Relaxed crystal structures

ScSb3Te6 (R-3m), relaxed in HSE06+D3:
{"group": "R-3m", "cell": {"a": 8.317, "c": 29.944}, "sites": [["Sc", "6c", 0, 0, 0.3909], ["Sb", "18h", 0.1662, 0.8338, 0.933], ["Te", "3a", 0, 0, 0], ["Te", "6c", 0, 0, 0.2094], ["Te", "9e", 0.5, 0, 0], ["Te", "18h", 0.1574, 0.8426, 0.5488]]}

GaSbTe (R-3m), relaxed in HSE06+D3:
{"group": "R-3m", "cell": {"a": 4.131, "c": 35.171}, "sites": [["Ga", "6c", 0, 0, 0.0343], ["Te", "6c", 0, 0, 0.4016], ["Sb", "6c", 0, 0, 0.1886]]}

GeSbTe3 (R-3), relaxed in HSE06+D3:
{"group": "R-3", "cell": {"a": 7.139, "c": 20.573}, "sites": [["Ge", "6c", 0, 0, 0.058], ["Sb", "6c", 0, 0, 0.3343], ["Te", "18f", -0.0042, 0.3419, 0.0955]]}

SbSiTe3 (C2/m), relaxed in HSE06+D3:
{"group": "C2/m", "cell": {"a": 7.035, "b": 12.183, "c": 7.426, "beta": 107.88}, "sites": [["Sb", "4g", 0, 0.3326, 0], ["Si", "4i", 0.0527, 0, 0.1619], ["Te", "4i", 0.7556, 0, 0.2786], ["Te", "8j", 0.2573, 0.168, 0.2773]]}

SbSiTe3 (P-31m), relaxed in HSE06+D3:
{"group": "P-31m", "cell": {"a": 7.076, "c": 6.86}, "sites": [["Sb", "2c", "1/3", "2/3", 0], ["Si", "2e", 0, 0, 0.1666], ["Te", "6k", 0.3349, 0, 0.2837]]}

SbSi3Te6 (P-31m), relaxed in HSE06+D3:
{"group": "P-31m", "cell": {"a": 6.959, "c": 14.32}, "sites": [["Sb", "2c", "1/3", "2/3", 0], ["Si", "2e", 0, 0, 0.0798], ["Te", "6k", 0.3374, 0, 0.138], ["Si", "4h", "1/3", "2/3", 0.5804], ["Te", "6k", 0.3242, 0, 0.6425]]}

SbSi3Te6 (R-3), relaxed in HSE06+D3:
{"group": "R-3", "cell": {"a": 6.953, "c": 43.266}, "sites": [["Sb", "6c", 0, 0, 0.3338], ["Si", "6c", 0, 0, 0.0265], ["Te", "18f", 0.3369, -0.0023, 0.0457], ["Si", "6c", 0, 0, 0.86], ["Si", "6c", 0, 0, 0.8068], ["Te", "18f", 0.3252, 0, 0.5475]]}

AlSbTe3 (R3m), relaxed in HSE06+D3:
{"group": "R3m", "cell": {"a": 4.177, "c": 30.691}, "sites": [["Te", "3a", 0, 0, 0], ["Al", "3a", 0, 0, 0.7039], ["Te", "3a", 0, 0, 0.7859], ["Sb", "3a", 0, 0, 0.5141], ["Te", "3a", 0, 0, 0.2361]]}

SbSiTe3 (P-31c), relaxed in HSE06+D3:
{"group": "P-31c", "cell": {"a": 7.082, "c": 13.727}, "sites": [["Sb", "2a", 0, 0, 0.25], ["Sb", "2d", "2/3", "1/3", 0.25], ["Si", "4f", "1/3", "2/3", 0.3333], ["Te", "12i", 0.6682, 0.6662, 0.3915]]}

GeSbTe3 (C2/m), relaxed in HSE06+D3:
{"group": "C2/m", "cell": {"a": 7.084, "b": 12.272, "c": 7.469, "beta": 107.89}, "sites": [["Sb", "4g", 0, 0.3324, 0], ["Ge", "4i", 0.0546, 0, 0.1682], ["Te", "4i", 0.7474, 0, 0.2814], ["Te", "8j", 0.2622, 0.1728, 0.2792]]}
